Relaxed surfaces of GaMn2Na5F12 (P-1)

Miller indices refer to the conventional cell with roughly a = 5.4 Å, b = 5.8 Å, c = 8.0 Å, alpha = 89.7°, beta = 90.0°, gamma = 90.2°. A slab's termination, or an adsorbate's site, needn't be the most stable one. Unless it was free, the lattice is the bulk crystal's, which may come from another functional.

A (110) slab (36 F, 3 Ga, 6 Mn and 15 Na atoms), relaxed in r2SCAN+U with the first 20 atoms held:
60
Lattice="7.9451 0 0 -0.0065 7.931 0 0 0 25.7104" pbc="T T F"
F 6.239 2.981 11.352
F 3.467 1.233 11.541
F 0.516 1.431 11.719
F 1.901 6.569 11.732
Ga 0.01 3.272 12.021
Na 3.983 3.272 12.021
Mn 0.007 7.238 12.021
Mn 3.979 7.238 12.021
F 7.449 5.113 12.323
F 6.058 7.907 12.309
F 4.499 5.311 12.5
F 1.726 3.564 12.69
Na 2.247 1.451 13.625
F 7.399 2.852 13.83
Na 2.181 5.521 13.807
F 4.439 2.656 14.014
F 3.527 7.624 13.969
Na 5.786 4.758 14.176
F 0.568 7.428 14.153
Na 5.726 0.898 14.359
F 6.551 7.343 7.188
F 3.549 5.338 7.514
Na 4.304 7.351 7.736
F 1.869 2.926 7.8
Mn 3.968 3.471 7.957
F 0.429 5.565 8.098
Mn 0.019 3.459 8.274
F 4.273 1.529 8.376
F 6.034 3.888 8.351
Ga 7.897 7.381 8.352
F 1.725 7.712 8.586
F 7.576 1.311 8.719
Na 2.392 5.655 9.564
Na 2.244 1.7 9.76
F 3.638 3.842 9.956
F 4.382 6.906 9.983
F 7.225 6.945 10.022
Na 5.602 1.122 10.178
F 0.629 3.704 10.266
Na 5.648 5.063 10.368
F 6.176 6.666 15.239
F 1.955 2.442 15.646
F 3.525 5.082 15.561
F 0.531 5.192 15.755
F 7.335 0.939 15.944
Ga 7.892 7.03 15.923
Mn 0.014 3.03 15.981
Mn 3.971 3.117 15.983
Na 3.924 7.172 16.059
F 6.037 3.76 16.267
F 4.514 1.237 16.636
F 1.622 7.434 16.662
Na 2.31 5.394 17.593
Na 2.26 1.469 17.745
F 7.194 6.77 17.658
Na 6.294 0.962 17.928
Na 5.509 5.2 17.893
F 0.177 2.485 17.962
F 3.465 3.519 17.967
F 4.003 6.676 18.2

A (112) slab (48 F, 4 Ga, 8 Mn and 20 Na atoms), relaxed in r2SCAN+U with the first 32 atoms held:
80
Lattice="7.931 0 0 -0.4556 11.1866 0 0 0 26.5874" pbc="T T F"
F 2.51 2.876 11.189
Na 2.292 0.542 11.807
F 2.368 7.928 11.752
Na 6.153 0.369 11.892
Na 0.472 2.905 11.894
Mn 4.437 2.905 11.894
Na 2.722 5.441 11.895
Mn 0.244 8.499 11.894
Ga 4.21 8.499 11.894
Na 6.583 5.268 11.98
F 6.051 9.07 12.035
F 6.364 2.935 12.599
F 4.63 6.828 12.785
F 4.051 1.212 12.958
F 0.765 4.977 13.009
F 0.915 10.045 13.024
F 1.089 1.824 13.629
F 3.77 4.177 13.564
F 3.92 9.245 13.578
F 0.055 7.394 13.802
F 6.707 0.101 13.988
F 6.565 5.153 14.552
Na 6.033 8.954 14.607
Mn 0.703 0.131 14.693
Na 4.668 0.131 14.693
Na 6.919 2.667 14.695
Ga 0.475 5.724 14.693
Mn 4.441 5.724 14.693
Na 1.963 8.781 14.692
Na 2.848 2.494 14.78
F 2.317 6.295 14.835
F 2.63 0.16 15.399
F 0.069 10.535 7.613
Na 1.604 9.026 7.761
F 0.121 7.515 7.937
F 3.63 9.704 7.941
F 6.221 5.262 8.29
F -0.015 1.864 8.525
F 2.149 5.288 8.919
Mn 0.142 5.839 8.996
Na 6.427 8.583 9.017
Na 4.27 5.918 9.054
Ga 0.373 0.18 9.221
Na 1.775 3.072 9.17
Na 6.24 3.235 9.173
Mn 3.899 11.11 9.243
F 2.297 0.637 9.302
F 6.011 10.77 9.383
F 4.932 1.693 10.104
F 0.405 9.665 10.066
F -0.029 4.195 10.237
F 4.595 7.793 10.214
F 7.523 6.954 10.725
F 4.745 4.628 10.781
F 0.21 0.884 10.955
F 3.753 10.206 11.124
F 0.931 4.017 15.463
F 4.931 2.152 15.632
F -0.06 9.594 15.807
F 5.093 7.268 15.862
F 0.09 6.43 16.373
F 4.714 10.027 16.35
F 0.208 1.343 16.483
F 4.28 4.558 16.521
F 6.605 3.453 17.204
F 2.844 2.399 17.286
Mn 0.786 3.113 17.344
Ga 4.767 2.856 17.367
Na 6.376 10.988 17.415
Na 2.91 11.151 17.418
Na 0.414 8.305 17.533
Na 6.189 5.639 17.57
Mn 4.543 8.383 17.591
F 2.536 8.934 17.668
F 5.155 1.172 18.063
F 6.395 8.961 18.298
F 1.055 4.519 18.647
F 4.564 6.708 18.65
Na 3.081 5.196 18.826
F 4.616 3.688 18.974

A (110) slab (36 F, 3 Ga, 6 Mn and 15 Na atoms), relaxed in r2SCAN+U:
60
Lattice="7.9451 0 0 -0.0065 7.931 0 0 0 26.6007" pbc="T T F"
F 5.28 7.356 7.392
Na 5.918 1.5 7.848
F 0.24 4.307 7.761
Na 6.164 5.48 7.928
F 3.775 1.608 8.532
F 6.084 3.444 8.905
F 0.302 1.805 9.084
F 1.89 7.107 9.117
Mn 3.995 7.605 9.064
Na 3.775 3.615 9.219
Ga 7.91 3.665 9.449
F 4.38 5.648 9.569
Mn 0.069 7.658 9.645
F 6.12 0.262 9.764
F 7.458 5.564 9.941
F 1.705 3.872 10.101
F 3.658 0.05 11.145
Na 2.301 1.809 11.083
Na 2.281 5.899 11.061
F 7.364 3.195 11.236
F 4.285 3.091 11.304
Na 5.643 5.242 11.409
F 0.734 0.049 11.593
Na 5.651 1.361 11.647
F 6.275 7.179 12.527
F 3.521 5.441 12.807
F 0.551 5.646 12.978
F 1.921 2.823 13.088
Mn 0.006 3.503 13.3
Mn 3.978 3.503 13.3
Ga 0.002 7.469 13.3
Na 3.975 7.469 13.3
F 6.036 4.184 13.512
F 7.406 1.361 13.623
F 4.435 1.566 13.793
F 1.675 7.759 14.073
Na 2.305 5.646 14.954
F 7.223 6.958 15.008
Na 2.314 1.765 15.192
F 3.672 3.916 15.296
F 0.592 3.812 15.365
Na 5.676 1.108 15.54
Na 5.656 5.198 15.518
F 4.298 6.957 15.456
F 6.251 3.135 16.5
F 0.498 1.443 16.66
F 1.837 6.745 16.837
F 3.576 1.359 17.032
Mn 7.881 7.28 16.956
Ga 0.047 3.342 17.152
Na 4.182 3.392 17.381
F 7.654 5.202 17.517
Mn 3.955 7.333 17.537
F 6.06 7.831 17.484
F 1.873 3.563 17.696
F 4.181 5.399 18.068
Na 1.792 1.526 18.672
F 7.717 2.699 18.839
Na 2.038 5.506 18.753
F 2.67 7.581 19.208

A (1-10) slab (36 F, 3 Ga, 6 Mn and 15 Na atoms), relaxed in r2SCAN+U with the first 20 atoms held:
60
Lattice="7.8971 0 0 0.009 7.9451 0 0 0 25.7719" pbc="T T F"
Na 2.072 5.774 11.369
Na 6.196 5.71 11.484
F 0.202 7.439 11.615
F 3.361 3.454 11.655
F 0.365 4.488 11.823
F 3.523 0.503 11.863
Na 5.427 2.232 11.993
Na 1.654 2.169 12.109
F 7.419 1.891 13.033
F 5.747 4.424 13.219
F 3.073 6.227 13.388
F 5.556 7.383 13.404
Na 3.721 3.97 13.718
Mn 7.67 3.97 13.718
Ga 3.725 7.942 13.718
Mn 7.674 7.942 13.718
F 1.886 0.556 14.032
F 4.369 1.713 14.048
F 1.695 3.515 14.217
F 0.024 6.048 14.403
F 7.461 3.65 7.611
F 4.346 4.26 7.696
Na 6.1 5.554 7.701
Na 2.758 5.912 7.819
F 4.501 7.247 7.883
F 7.7 0.588 8.013
Na 5.881 2.178 8.116
Na 1.416 2.36 8.071
F 3.607 1.848 8.974
F 1.978 4.376 9.154
F 7.258 6.242 9.467
F 1.834 7.378 9.472
Mn 3.886 3.862 9.705
Ga 7.888 0.039 9.786
Na 7.86 4.002 9.754
Mn 4.018 7.93 9.761
F 6.06 0.587 10.192
F 0.644 1.764 10.157
F 5.831 3.508 10.181
F 4.161 5.952 10.39
Na 5.815 5.679 15.386
Na 1.948 5.634 15.543
F 3.951 7.397 15.548
F 7.194 0.719 15.645
F 7.092 3.628 15.713
F 4.038 4.456 15.849
Na 1.31 2.32 16.06
Na 5.323 2.335 16.14
F 1.377 7.593 17.019
F 3.242 1.928 17.195
F 1.607 4.227 17.349
Ga 7.43 0.071 17.367
F 7.042 6.256 17.399
Mn 3.522 7.923 17.539
F 5.611 0.452 17.714
Mn 3.544 4.123 17.832
Na 7.409 4.021 17.94
F 0.08 1.606 18.135
F 5.345 3.504 18.24
F 3.575 6.141 18.36

A (1-11) slab (36 F, 3 Ga, 6 Mn and 15 Na atoms), relaxed in r2SCAN+U with the first 22 atoms held:
60
Lattice="7.8971 0 0 4.1896 8.8794 0 0 0 25.3549" pbc="T T F"
F 8.099 5.831 10.86
F 5.747 2.417 10.952
Na 3.721 1.788 11.196
Mn 7.67 1.788 11.196
F 1.695 1.159 11.441
F 3.532 6.625 11.532
F 3.073 3.956 11.907
F 5.556 4.984 12.437
Na 5.436 8.113 12.42
Na 9.56 8.005 12.495
F 7.077 0.479 12.662
F 7.921 3.343 12.736
Ga 3.725 5.344 12.968
Mn 7.674 5.344 12.968
F 7.427 7.345 13.199
F 4.081 1.33 13.273
Na 5.788 2.683 13.44
Na 2.015 2.575 13.515
F 9.792 5.704 13.498
F 4.378 6.733 14.028
F 3.919 4.064 14.403
F 1.567 0.65 14.494
F 2.105 3.884 6.989
F 5.737 2.939 7.517
Na 7.858 3.767 7.5
Mn 3.897 3.618 7.627
F 7.698 8.411 8.128
F 7.282 5.666 8.431
Na 5.348 1.028 8.896
F 4.205 5.127 9.028
F 9.768 6.689 9.017
Na 1.795 0.796 9.129
F 3.391 2.314 9.077
F 7.458 0.195 9.371
Ga 7.899 7.108 9.428
F 8.248 2.97 9.545
Mn 3.877 7.073 9.564
F 5.99 7.394 9.972
Na 9.821 4.458 10.061
Na 6.166 4.487 10.182
F 8.541 8.503 10.519
Na 11.633 8.814 14.814
Mn 3.467 0.026 14.869
F 7.221 4.819 14.912
F 9.56 8.265 15.061
F 6.857 2.163 15.286
F 9.329 3.266 15.815
Mn 3.503 3.642 16.421
Ga 7.455 3.595 16.409
Na 9.158 6.47 16.391
F 3.717 1.615 16.475
F 7.046 7.788 16.453
Na 5.213 6.479 16.659
F 5.573 3.875 16.832
F 3.191 5.494 16.906
F 3.997 8.381 16.912
Na 1.462 0.907 16.97
Na 5.991 0.941 17.058
F 7.943 5.012 17.431
F 7.689 2.295 17.715
